Relaxed structures from a DFT study of Ta on Ir's site at the coherent twin boundary on (111) in Ir (Fm-3m)

They can include metastable forms and reference structures, such as a clean host or a free molecule. Learned potentials proposed many of the starting structures, and made any amorphous part.

A guest at one site (Ir191Ta), relaxed in r2SCAN:
192
Lattice="8.1569 -4.7094 0 0 9.4187 0 0 0 35.5277" pbc="T T T"
Ir 5.44 -0.001 -0.003
Ir 2.719 4.712 -0.003
Ir 8.154 4.708 -0.003
Ir 5.438 -3.14 2.212
Ir 1.36 -0.783 2.211
Ir 4.077 -0.783 2.211
Ir 6.796 -0.784 2.212
Ir 0.002 1.57 2.211
Ir 2.719 1.57 2.22
Ir 5.436 1.57 2.211
Ir 1.361 3.923 2.211
Ir 4.077 3.923 2.211
Ir 6.799 3.925 2.212
Ir 0 6.279 2.212
Ir 2.719 6.277 2.212
Ir 6.801 -3.921 4.439
Ir 5.433 -1.569 4.439
Ir 8.139 -1.56 4.407
Ir 1.362 0.786 4.443
Ir 4.076 0.786 4.443
Ir 6.794 0.789 4.439
Ir 2.719 3.137 4.443
Ir 5.455 3.15 4.407
Ir 1.358 5.489 4.439
Ir 4.08 5.489 4.439
Ir 0.005 7.85 4.439
Ir 2.719 7.829 4.407
Ir 4.076 -2.354 6.645
Ir 6.8 -2.353 6.645
Ir 0 0 6.648
Ir 5.438 0 6.648
Ir 6.795 2.357 6.645
Ir -0.001 4.706 6.645
Ir 2.719 4.709 6.648
Ir 5.439 4.706 6.645
Ir 1.362 7.065 6.645
Ir 2.719 0.005 6.664
Ir 1.364 2.352 6.664
Ir 4.074 2.352 6.664
Ir 5.438 -3.14 8.878
Ir 8.149 -3.141 8.878
Ir 4.084 -0.791 8.878
Ir 6.798 -0.785 8.878
Ta 2.719 1.57 8.878
Ir 5.446 1.568 8.878
Ir 1.357 3.932 8.878
Ir 4.081 3.932 8.878
Ir 6.797 3.924 8.878
Ir 0 6.279 8.878
Ir 2.719 6.279 8.878
Ir 1.354 8.628 8.878
Ir 4.076 -2.354 11.112
Ir 6.8 -2.353 11.112
Ir 0 0 11.108
Ir 2.719 0.005 11.093
Ir 5.438 0 11.108
Ir 1.364 2.352 11.093
Ir 4.074 2.352 11.093
Ir 6.795 2.357 11.112
Ir -0.001 4.706 11.112
Ir 2.719 4.709 11.108
Ir 5.439 4.706 11.112
Ir 1.362 7.065 11.112
Ir 6.801 -3.921 13.318
Ir 5.433 -1.569 13.318
Ir 1.362 0.786 13.313
Ir 4.076 0.786 13.313
Ir 6.794 0.789 13.318
Ir 2.719 3.137 13.313
Ir 1.358 5.489 13.318
Ir 4.08 5.489 13.318
Ir 0.005 7.85 13.318
Ir 8.139 -1.56 13.35
Ir 5.455 3.15 13.35
Ir 2.719 7.829 13.35
Ir 5.438 -3.14 15.545
Ir 1.36 -0.783 15.546
Ir 4.077 -0.783 15.546
Ir 6.796 -0.784 15.544
Ir 0.002 1.57 15.546
Ir 2.719 1.57 15.537
Ir 5.436 1.57 15.546
Ir 1.361 3.923 15.546
Ir 4.077 3.923 15.546
Ir 6.799 3.925 15.544
Ir 0 6.279 15.545
Ir 2.719 6.277 15.544
Ir 4.078 -2.355 17.766
Ir 6.797 -2.354 17.766
Ir 2.719 0.001 17.764
Ir 5.44 -0.001 17.76
Ir 1.36 2.354 17.764
Ir 4.078 2.354 17.764
Ir 6.798 2.355 17.766
Ir -0.001 4.71 17.766
Ir 2.719 4.712 17.76
Ir 5.439 4.71 17.766
Ir 8.154 4.708 17.76
Ir 1.36 7.063 17.766
Ir 6.798 -3.924 19.983
Ir 2.719 -1.569 19.984
Ir 5.438 -1.57 19.983
Ir 1.361 0.786 19.984
Ir 4.077 0.786 19.984
Ir 6.797 0.785 19.983
Ir 0.001 3.139 19.984
Ir 2.719 3.138 19.984
Ir 5.437 3.139 19.984
Ir 1.36 5.494 19.983
Ir 4.078 5.494 19.983
Ir 0 7.849 19.983
Ir 5.438 -3.14 22.206
Ir 1.36 -0.785 22.206
Ir 4.078 -0.785 22.206
Ir 6.797 -0.785 22.205
Ir 0 1.57 22.206
Ir 2.719 1.57 22.209
Ir 5.438 1.57 22.206
Ir 1.359 3.924 22.206
Ir 4.079 3.924 22.206
Ir 6.798 3.925 22.205
Ir 0 6.279 22.206
Ir 2.719 6.279 22.205
Ir 4.078 -2.355 24.414
Ir 6.797 -2.355 24.414
Ir 0 0 24.414
Ir 2.719 0 24.414
Ir 5.438 0 24.414
Ir 1.359 2.355 24.414
Ir 4.079 2.355 24.414
Ir 6.797 2.355 24.414
Ir 0 4.709 24.414
Ir 2.719 4.71 24.414
Ir 5.438 4.709 24.414
Ir 1.359 7.064 24.414
Ir 6.797 -3.925 26.642
Ir 2.719 -1.57 26.642
Ir 5.438 -1.57 26.642
Ir 1.36 0.785 26.642
Ir 4.078 0.785 26.642
Ir 6.798 0.785 26.642
Ir 0 3.14 26.642
Ir 2.719 3.139 26.642
Ir 5.438 3.14 26.642
Ir 1.359 5.495 26.642
Ir 4.078 5.495 26.642
Ir -0.001 7.849 26.642
Ir 4.078 -2.355 28.871
Ir 6.797 -2.355 28.871
Ir 0 0 28.871
Ir 2.719 0 28.871
Ir 5.438 0 28.871
Ir 1.359 2.355 28.871
Ir 4.079 2.355 28.871
Ir 6.797 2.355 28.871
Ir 0 4.709 28.871
Ir 2.719 4.71 28.871
Ir 5.438 4.709 28.871
Ir 1.359 7.064 28.871
Ir 5.438 -3.14 31.079
Ir 1.36 -0.785 31.079
Ir 4.078 -0.785 31.079
Ir 6.797 -0.785 31.08
Ir 0 1.57 31.079
Ir 2.719 1.57 31.075
Ir 5.438 1.57 31.079
Ir 1.359 3.924 31.079
Ir 4.079 3.924 31.079
Ir 6.798 3.925 31.08
Ir 0 6.279 31.079
Ir 2.719 6.279 31.08
Ir 6.798 -3.924 33.302
Ir 2.719 -1.569 33.301
Ir 5.438 -1.57 33.302
Ir 1.361 0.786 33.301
Ir 4.077 0.786 33.301
Ir 6.797 0.785 33.302
Ir 0.001 3.139 33.301
Ir 2.719 3.138 33.301
Ir 5.437 3.139 33.301
Ir 1.36 5.494 33.302
Ir 4.078 5.494 33.302
Ir 0 7.849 33.302
Ir 4.078 -2.355 35.519
Ir 6.797 -2.354 35.519
Ir 2.719 0.001 35.52
Ir 1.36 2.354 35.52
Ir 4.078 2.354 35.52
Ir 6.798 2.355 35.519
Ir -0.001 4.71 35.519
Ir 5.439 4.71 35.519
Ir 1.36 7.063 35.519

A guest at one site (Ir191Ta), relaxed in r2SCAN:
192
Lattice="8.1569 -4.7094 0 0 9.4187 0 0 0 35.5277" pbc="T T T"
Ir 0 0 -0.002
Ir 5.425 -3.132 2.189
Ir 1.358 -0.784 2.216
Ir 4.075 -0.782 2.215
Ir 6.797 -0.79 2.215
Ir 0 1.568 2.216
Ir 2.732 1.577 2.189
Ir 5.442 1.571 2.215
Ir 1.36 3.92 2.215
Ir 4.082 3.927 2.215
Ir 6.799 3.926 2.216
Ir 0 6.264 2.189
Ir 2.715 6.281 2.215
Ir 6.799 -3.925 4.438
Ir 2.72 -1.57 4.44
Ir 5.435 -1.57 4.438
Ir 1.358 0.784 4.438
Ir 4.079 0.787 4.438
Ir 6.799 0.783 4.438
Ir 0 3.14 4.44
Ir 2.721 3.139 4.438
Ir 5.437 3.139 4.44
Ir 1.358 5.492 4.438
Ir 4.078 5.497 4.438
Ir 0 7.85 4.438
Ir 4.079 -2.355 6.648
Ir 6.802 -2.364 6.649
Ir 2.709 0 6.649
Ir 5.438 0 6.649
Ir 1.355 2.345 6.649
Ir 4.077 2.354 6.648
Ir 6.803 2.364 6.649
Ir 0 4.711 6.648
Ir 2.719 4.709 6.649
Ir 5.448 4.71 6.649
Ir 1.354 7.073 6.649
Ta 0 0 6.688
Ir 5.437 -3.139 8.883
Ir 1.382 -0.798 8.884
Ir 4.081 -0.785 8.878
Ir 6.796 -0.782 8.878
Ir 0 1.596 8.884
Ir 2.72 1.57 8.883
Ir 5.437 1.567 8.878
Ir 1.361 3.927 8.878
Ir 4.075 3.925 8.878
Ir 6.775 3.911 8.884
Ir 0 6.278 8.883
Ir 2.72 6.276 8.878
Ir 4.076 -2.353 11.114
Ir 6.791 -2.356 11.116
Ir 0 0 11.102
Ir 2.721 0.007 11.116
Ir 5.438 0 11.113
Ir 6.802 2.35 11.116
Ir 1.366 2.353 11.116
Ir 4.081 2.356 11.114
Ir 0 4.707 11.114
Ir 2.719 4.709 11.113
Ir 5.436 4.716 11.116
Ir 1.355 7.059 11.116
Ir 6.798 -3.925 13.318
Ir 2.718 -1.569 13.321
Ir 5.436 -1.569 13.324
Ir 1.359 0.785 13.318
Ir 4.08 0.786 13.324
Ir 6.798 0.783 13.324
Ir 0 3.138 13.321
Ir 2.721 3.14 13.324
Ir 5.439 3.14 13.321
Ir 1.359 5.492 13.324
Ir 4.077 5.495 13.324
Ir 0 7.85 13.318
Ir 5.438 -3.14 15.544
Ir 1.359 -0.785 15.543
Ir 4.079 -0.785 15.544
Ir 6.797 -0.785 15.544
Ir 0 1.569 15.543
Ir 2.719 1.57 15.544
Ir 5.438 1.57 15.544
Ir 1.36 3.925 15.544
Ir 4.078 3.924 15.544
Ir 6.798 3.925 15.543
Ir 0 6.279 15.544
Ir 2.719 6.279 15.544
Ir 4.079 -2.355 17.763
Ir 6.797 -2.355 17.763
Ir 0 0 17.763
Ir 2.719 0 17.763
Ir 5.438 0 17.763
Ir 1.359 2.354 17.763
Ir 4.078 2.355 17.763
Ir 6.798 2.355 17.763
Ir 0 4.71 17.763
Ir 2.719 4.709 17.763
Ir 5.438 4.71 17.763
Ir 1.359 7.064 17.763
Ir 6.798 -3.925 19.983
Ir 2.719 -1.57 19.982
Ir 5.438 -1.57 19.982
Ir 1.359 0.785 19.983
Ir 4.078 0.785 19.982
Ir 6.797 0.785 19.982
Ir 0 3.14 19.982
Ir 2.719 3.14 19.982
Ir 5.438 3.139 19.982
Ir 1.359 5.494 19.982
Ir 4.078 5.494 19.982
Ir 0 7.849 19.983
Ir 5.438 -3.14 22.205
Ir 1.359 -0.785 22.205
Ir 4.079 -0.785 22.205
Ir 6.797 -0.785 22.205
Ir 0 1.569 22.205
Ir 2.719 1.57 22.205
Ir 5.438 1.57 22.205
Ir 1.359 3.925 22.205
Ir 4.078 3.924 22.205
Ir 6.798 3.925 22.205
Ir 0 6.279 22.205
Ir 2.719 6.279 22.205
Ir 4.079 -2.355 24.413
Ir 6.797 -2.354 24.413
Ir 0 0 24.412
Ir 2.719 0 24.413
Ir 5.438 0 24.413
Ir 1.36 2.355 24.413
Ir 4.078 2.355 24.413
Ir 6.797 2.354 24.413
Ir 0 4.71 24.413
Ir 2.719 4.709 24.413
Ir 5.438 4.709 24.413
Ir 1.36 7.064 24.413
Ir 6.798 -3.925 26.641
Ir 2.719 -1.57 26.641
Ir 5.438 -1.57 26.641
Ir 1.359 0.785 26.641
Ir 4.078 0.785 26.641
Ir 6.798 0.785 26.641
Ir 0 3.14 26.641
Ir 2.719 3.139 26.641
Ir 5.438 3.139 26.641
Ir 1.359 5.495 26.641
Ir 4.079 5.494 26.641
Ir 0 7.85 26.641
Ir 4.078 -2.354 28.87
Ir 6.797 -2.354 28.87
Ir 0 0 28.868
Ir 2.719 0 28.87
Ir 5.438 0 28.87
Ir 1.36 2.355 28.87
Ir 4.079 2.355 28.87
Ir 6.797 2.354 28.87
Ir 0 4.709 28.87
Ir 2.719 4.709 28.87
Ir 5.437 4.709 28.87
Ir 1.36 7.064 28.87
Ir 5.438 -3.14 31.077
Ir 1.358 -0.784 31.076
Ir 4.078 -0.785 31.079
Ir 6.797 -0.785 31.079
Ir 0 1.568 31.076
Ir 2.718 1.57 31.077
Ir 5.438 1.57 31.079
Ir 1.359 3.924 31.079
Ir 4.079 3.925 31.079
Ir 6.799 3.925 31.076
Ir 0 6.28 31.077
Ir 2.719 6.279 31.079
Ir 6.798 -3.925 33.3
Ir 2.721 -1.571 33.303
Ir 5.437 -1.57 33.298
Ir 1.359 0.785 33.3
Ir 4.079 0.786 33.298
Ir 6.798 0.784 33.298
Ir 0 3.142 33.303
Ir 2.72 3.139 33.298
Ir 5.436 3.139 33.303
Ir 1.359 5.494 33.298
Ir 4.078 5.495 33.298
Ir 0 7.849 33.3
Ir 4.078 -2.355 35.521
Ir 6.798 -2.355 35.516
Ir 2.719 -0.001 35.516
Ir 5.438 0 35.52
Ir 1.359 2.355 35.516
Ir 4.079 2.355 35.521
Ir 6.797 2.355 35.516
Ir 0 4.709 35.521
Ir 2.719 4.709 35.52
Ir 5.438 4.709 35.516
Ir 1.36 7.065 35.516

A guest at one site (Ir191Ta), relaxed in r2SCAN:
192
Lattice="8.1569 -4.7094 0 0 9.4187 0 0 0 35.5277" pbc="T T T"
Ir 5.438 -3.137 2.214
Ir 1.359 -0.785 2.213
Ir 4.08 -0.786 2.216
Ir 6.795 -0.786 2.214
Ir 0 1.57 2.213
Ir 2.719 1.57 2.213
Ir 5.438 1.572 2.214
Ir 1.359 3.926 2.216
Ir 4.081 3.923 2.214
Ir 6.796 3.924 2.216
Ir 0.002 6.278 2.214
Ir 2.717 6.278 2.214
Ir 6.804 -3.924 4.441
Ir 2.715 -1.564 4.441
Ir 5.437 -1.57 4.44
Ta 1.359 0.785 4.434
Ir 4.072 0.786 4.441
Ir 6.797 0.785 4.44
Ir 0.003 3.133 4.441
Ir 2.716 3.133 4.441
Ir 5.438 3.14 4.44
Ir 1.359 5.494 4.44
Ir 4.078 5.494 4.44
Ir 0.004 7.854 4.441
Ir 6.797 -2.354 6.649
Ir 4.079 2.355 6.649
Ir 1.359 7.063 6.649
Ir 4.081 -2.354 6.651
Ir 0.005 0.003 6.652
Ir 2.714 0.003 6.652
Ir 5.438 -0.003 6.651
Ir 1.359 2.349 6.652
Ir 6.795 2.356 6.651
Ir 0.002 4.711 6.651
Ir 2.717 4.711 6.651
Ir 5.438 4.707 6.651
Ir 8.155 -3.139 8.881
Ir 4.091 -0.792 8.911
Ir 6.802 -0.785 8.88
Ir 2.72 1.571 8.881
Ir 5.435 1.566 8.88
Ir 8.155 1.574 8.88
Ir 1.359 3.939 8.911
Ir 4.074 3.924 8.88
Ir 6.785 3.917 8.911
Ir 2.721 6.283 8.88
Ir 5.44 6.275 8.88
Ir 1.359 8.632 8.881
Ir 4.08 -2.356 11.116
Ir 6.798 -2.355 11.114
Ir 0 0 11.11
Ir 2.719 0 11.11
Ir 5.44 -0.001 11.116
Ir 1.359 2.355 11.11
Ir 4.078 2.354 11.114
Ir 6.796 2.353 11.116
Ir -0.001 4.712 11.116
Ir 2.719 4.712 11.116
Ir 5.436 4.709 11.116
Ir 1.359 7.065 11.114
Ir 6.798 -3.924 13.322
Ir 2.718 -1.569 13.322
Ir 5.438 -1.57 13.323
Ir 1.359 0.785 13.32
Ir 4.078 0.785 13.322
Ir 6.797 0.785 13.319
Ir 0 3.139 13.322
Ir 2.719 3.139 13.322
Ir 5.438 3.14 13.323
Ir 1.359 5.494 13.323
Ir 4.078 5.494 13.319
Ir 0.001 7.849 13.322
Ir 5.439 -3.139 15.544
Ir 1.359 -0.785 15.544
Ir 4.079 -0.785 15.544
Ir 6.798 -0.786 15.544
Ir 0 1.57 15.544
Ir 2.719 1.57 15.544
Ir 5.437 1.57 15.544
Ir 1.359 3.925 15.544
Ir 4.078 3.924 15.544
Ir 6.797 3.924 15.544
Ir 0.001 6.28 15.544
Ir 2.718 6.28 15.544
Ir 4.079 -2.355 17.763
Ir 6.798 -2.355 17.764
Ir 0 0 17.762
Ir 2.719 0 17.762
Ir 5.438 0 17.763
Ir 1.359 2.355 17.762
Ir 4.078 2.354 17.764
Ir 6.797 2.355 17.763
Ir 0 4.71 17.763
Ir 2.719 4.71 17.763
Ir 5.438 4.709 17.763
Ir 1.359 7.064 17.764
Ir 6.797 -3.924 19.982
Ir 2.719 -1.57 19.982
Ir 5.438 -1.57 19.982
Ir 1.359 0.785 19.983
Ir 4.078 0.785 19.982
Ir 6.797 0.785 19.982
Ir 0 3.14 19.982
Ir 2.719 3.14 19.982
Ir 5.438 3.14 19.982
Ir 1.359 5.494 19.982
Ir 4.078 5.494 19.982
Ir 0 7.849 19.982
Ir 5.438 -3.14 22.204
Ir 1.359 -0.785 22.204
Ir 4.078 -0.785 22.204
Ir 6.797 -0.785 22.204
Ir 0 1.57 22.204
Ir 2.719 1.57 22.204
Ir 5.438 1.57 22.204
Ir 1.359 3.925 22.204
Ir 4.078 3.924 22.204
Ir 6.797 3.924 22.204
Ir 0 6.279 22.204
Ir 2.719 6.279 22.204
Ir 4.079 -2.355 24.412
Ir 6.797 -2.354 24.411
Ir 0 0 24.411
Ir 2.719 0 24.411
Ir 5.438 0 24.412
Ir 1.359 2.355 24.411
Ir 4.079 2.355 24.411
Ir 6.797 2.354 24.412
Ir 0 4.71 24.412
Ir 2.719 4.71 24.412
Ir 5.438 4.709 24.412
Ir 1.359 7.064 24.411
Ir 6.797 -3.924 26.64
Ir 2.718 -1.57 26.64
Ir 5.438 -1.57 26.641
Ir 1.359 0.785 26.638
Ir 4.078 0.785 26.64
Ir 6.797 0.785 26.64
Ir 0 3.139 26.64
Ir 2.719 3.139 26.64
Ir 5.438 3.14 26.641
Ir 1.359 5.494 26.641
Ir 4.078 5.494 26.64
Ir 0.001 7.849 26.64
Ir 4.078 -2.354 28.869
Ir 6.798 -2.355 28.868
Ir 0.001 0 28.867
Ir 2.718 0 28.867
Ir 5.438 0 28.869
Ir 1.359 2.354 28.867
Ir 4.078 2.354 28.868
Ir 6.797 2.355 28.869
Ir 0 4.709 28.869
Ir 2.719 4.709 28.869
Ir 5.438 4.709 28.869
Ir 1.359 7.065 28.868
Ir 5.437 -3.139 31.074
Ir 1.359 -0.784 31.076
Ir 4.08 -0.786 31.079
Ir 6.796 -0.785 31.074
Ir 0 1.57 31.076
Ir 2.719 1.57 31.076
Ir 5.438 1.571 31.074
Ir 1.359 3.926 31.079
Ir 4.079 3.925 31.074
Ir 6.796 3.924 31.079
Ir 0 6.278 31.074
Ir 2.719 6.278 31.074
Ir 6.798 -3.925 33.295
Ir 2.719 -1.569 33.295
Ir 5.437 -1.569 33.299
Ir 1.359 0.785 33.305
Ir 4.078 0.785 33.295
Ir 6.797 0.785 33.299
Ir 0 3.139 33.295
Ir 2.719 3.139 33.295
Ir 5.439 3.14 33.299
Ir 1.359 5.493 33.299
Ir 4.078 5.494 33.299
Ir 0 7.849 33.295
Ir 6.783 -2.346 35.494
Ir 0.001 0.001 35.521
Ir 2.718 0.001 35.521
Ir 5.435 0.003 35.522
Ir 8.156 -0.004 35.522
Ir 1.359 2.353 35.521
Ir 4.093 2.363 35.494
Ir 6.802 2.356 35.522
Ir 2.72 4.705 35.522
Ir 5.441 4.712 35.522
Ir 1.359 7.047 35.494
Ir 4.074 7.065 35.522

A guest at one site (Ir191Ta), relaxed in r2SCAN:
192
Lattice="8.1569 -4.7094 0 0 9.4187 0 0 0 35.5277" pbc="T T T"
Ir 5.438 -3.14 2.217
Ir 1.363 -0.778 2.217
Ir 4.075 -0.778 2.217
Ir 6.797 -0.785 2.217
Ir 0.007 1.569 2.217
Ta 2.719 1.57 2.214
Ir 5.431 1.569 2.217
Ir 1.363 3.919 2.217
Ir 4.074 3.919 2.217
Ir 6.798 3.925 2.217
Ir 0 6.279 2.217
Ir 2.719 6.279 2.217
Ir 5.44 -1.568 4.443
Ir 8.155 -1.569 4.44
Ir 1.36 0.785 4.444
Ir 4.078 0.785 4.444
Ir 6.797 0.782 4.443
Ir 2.719 3.139 4.444
Ir 5.439 3.14 4.44
Ir 8.155 3.141 4.443
Ir 1.362 5.495 4.443
Ir 4.076 5.495 4.443
Ir 6.798 5.492 4.443
Ir 2.719 7.847 4.44
Ir 6.801 -2.358 6.651
Ir 4.08 -2.35 6.651
Ir 2.719 0.002 6.653
Ir 5.453 -0.008 6.678
Ir 1.361 2.354 6.653
Ir 4.077 2.354 6.653
Ir 6.794 2.351 6.651
Ir 0.005 4.708 6.651
Ir 2.719 4.726 6.678
Ir 5.433 4.708 6.651
Ir 8.142 4.701 6.678
Ir 1.358 7.069 6.651
Ir 5.438 -3.14 8.881
Ir 1.36 -0.785 8.887
Ir 4.078 -0.785 8.887
Ir 6.795 -0.784 8.883
Ir 0 1.57 8.887
Ir 2.719 1.57 8.878
Ir 5.438 1.57 8.887
Ir 1.359 3.925 8.887
Ir 4.079 3.925 8.887
Ir 6.799 3.926 8.883
Ir 0 6.279 8.881
Ir 2.719 6.277 8.883
Ir 6.797 -2.353 11.112
Ir 0 0 11.115
Ir 2.719 0 11.112
Ir 5.438 0 11.115
Ir 8.155 -0.001 11.112
Ir 1.36 2.355 11.112
Ir 4.078 2.355 11.112
Ir 6.797 2.357 11.112
Ir 2.719 4.709 11.115
Ir 5.44 4.709 11.112
Ir 1.361 7.063 11.112
Ir 4.077 7.063 11.112
Ir 6.797 -3.925 13.321
Ir 2.719 -1.57 13.32
Ir 5.438 -1.57 13.321
Ir 1.359 0.785 13.321
Ir 4.079 0.785 13.321
Ir 6.797 0.785 13.321
Ir 0 3.14 13.32
Ir 2.719 3.14 13.321
Ir 5.438 3.14 13.32
Ir 1.36 5.494 13.321
Ir 4.078 5.494 13.321
Ir 0 7.849 13.321
Ir 5.438 -3.14 15.542
Ir 1.36 -0.785 15.542
Ir 4.078 -0.785 15.542
Ir 6.798 -0.785 15.542
Ir 0 1.57 15.542
Ir 2.719 1.57 15.542
Ir 5.438 1.57 15.542
Ir 1.359 3.924 15.542
Ir 4.079 3.924 15.542
Ir 6.797 3.924 15.542
Ir 0 6.279 15.542
Ir 2.719 6.279 15.542
Ir 4.078 -2.354 17.761
Ir 6.798 -2.355 17.761
Ir 0 0 17.762
Ir 2.719 0 17.762
Ir 5.438 0 17.762
Ir 1.36 2.355 17.762
Ir 4.078 2.355 17.762
Ir 6.797 2.355 17.761
Ir 0 4.709 17.761
Ir 2.719 4.709 17.762
Ir 5.438 4.709 17.761
Ir 1.36 7.064 17.761
Ir 6.797 -3.925 19.981
Ir 2.719 -1.57 19.981
Ir 5.438 -1.57 19.981
Ir 1.359 0.785 19.981
Ir 4.079 0.785 19.981
Ir 6.798 0.785 19.981
Ir 0 3.14 19.981
Ir 2.719 3.14 19.981
Ir 5.438 3.14 19.981
Ir 1.36 5.494 19.981
Ir 4.078 5.494 19.981
Ir 0 7.849 19.981
Ir 5.438 -3.14 22.203
Ir 1.36 -0.785 22.203
Ir 4.078 -0.785 22.203
Ir 6.797 -0.785 22.203
Ir 0 1.57 22.203
Ir 2.719 1.57 22.203
Ir 5.438 1.57 22.203
Ir 1.359 3.924 22.203
Ir 4.079 3.924 22.203
Ir 6.798 3.925 22.203
Ir 0 6.279 22.203
Ir 2.719 6.279 22.203
Ir 4.078 -2.355 24.411
Ir 6.797 -2.355 24.411
Ir 0 0 24.411
Ir 2.719 0 24.409
Ir 5.438 0 24.411
Ir 1.359 2.355 24.409
Ir 4.079 2.355 24.409
Ir 6.797 2.355 24.411
Ir 0 4.709 24.411
Ir 2.719 4.71 24.411
Ir 5.438 4.709 24.411
Ir 1.359 7.064 24.411
Ir 6.798 -3.924 26.64
Ir 2.719 -1.568 26.638
Ir 5.438 -1.57 26.64
Ir 1.361 0.786 26.638
Ir 4.077 0.786 26.638
Ir 6.797 0.785 26.64
Ir 0.001 3.139 26.638
Ir 2.719 3.138 26.638
Ir 5.437 3.139 26.638
Ir 1.36 5.494 26.64
Ir 4.078 5.494 26.64
Ir 0 7.849 26.64
Ir 4.078 -2.355 28.866
Ir 6.797 -2.354 28.866
Ir 2.719 0.001 28.867
Ir 5.44 -0.001 28.87
Ir 1.36 2.354 28.867
Ir 4.078 2.354 28.867
Ir 6.798 2.355 28.866
Ir -0.001 4.709 28.866
Ir 2.719 4.712 28.87
Ir 5.439 4.709 28.866
Ir 8.155 4.708 28.87
Ir 1.36 7.063 28.866
Ir 5.438 -3.14 31.076
Ir 1.36 -0.784 31.072
Ir 4.078 -0.784 31.072
Ir 6.797 -0.785 31.076
Ir 0 1.57 31.072
Ir 2.719 1.57 31.081
Ir 5.437 1.57 31.072
Ir 1.36 3.924 31.072
Ir 4.078 3.924 31.072
Ir 6.798 3.925 31.076
Ir 0 6.279 31.076
Ir 2.719 6.279 31.076
Ir 6.801 -3.921 33.302
Ir 5.433 -1.568 33.302
Ir 8.142 -1.561 33.274
Ir 1.361 0.786 33.301
Ir 4.077 0.786 33.301
Ir 6.794 0.788 33.302
Ir 2.719 3.138 33.301
Ir 5.452 3.148 33.274
Ir 1.358 5.49 33.302
Ir 4.079 5.49 33.302
Ir 2.719 7.832 33.274
Ir 0.005 7.85 33.302
Ir 6.797 -2.352 35.522
Ir 2.719 0.001 35.521
Ir 5.439 -0.001 35.523
Ir 8.154 -0.001 35.522
Ir 1.36 2.354 35.521
Ir 4.078 2.354 35.521
Ir 6.798 2.358 35.522
Ir 2.719 4.711 35.523
Ir 5.44 4.708 35.522
Ir 8.156 4.709 35.523
Ir 1.362 7.062 35.522
Ir 4.076 7.062 35.522
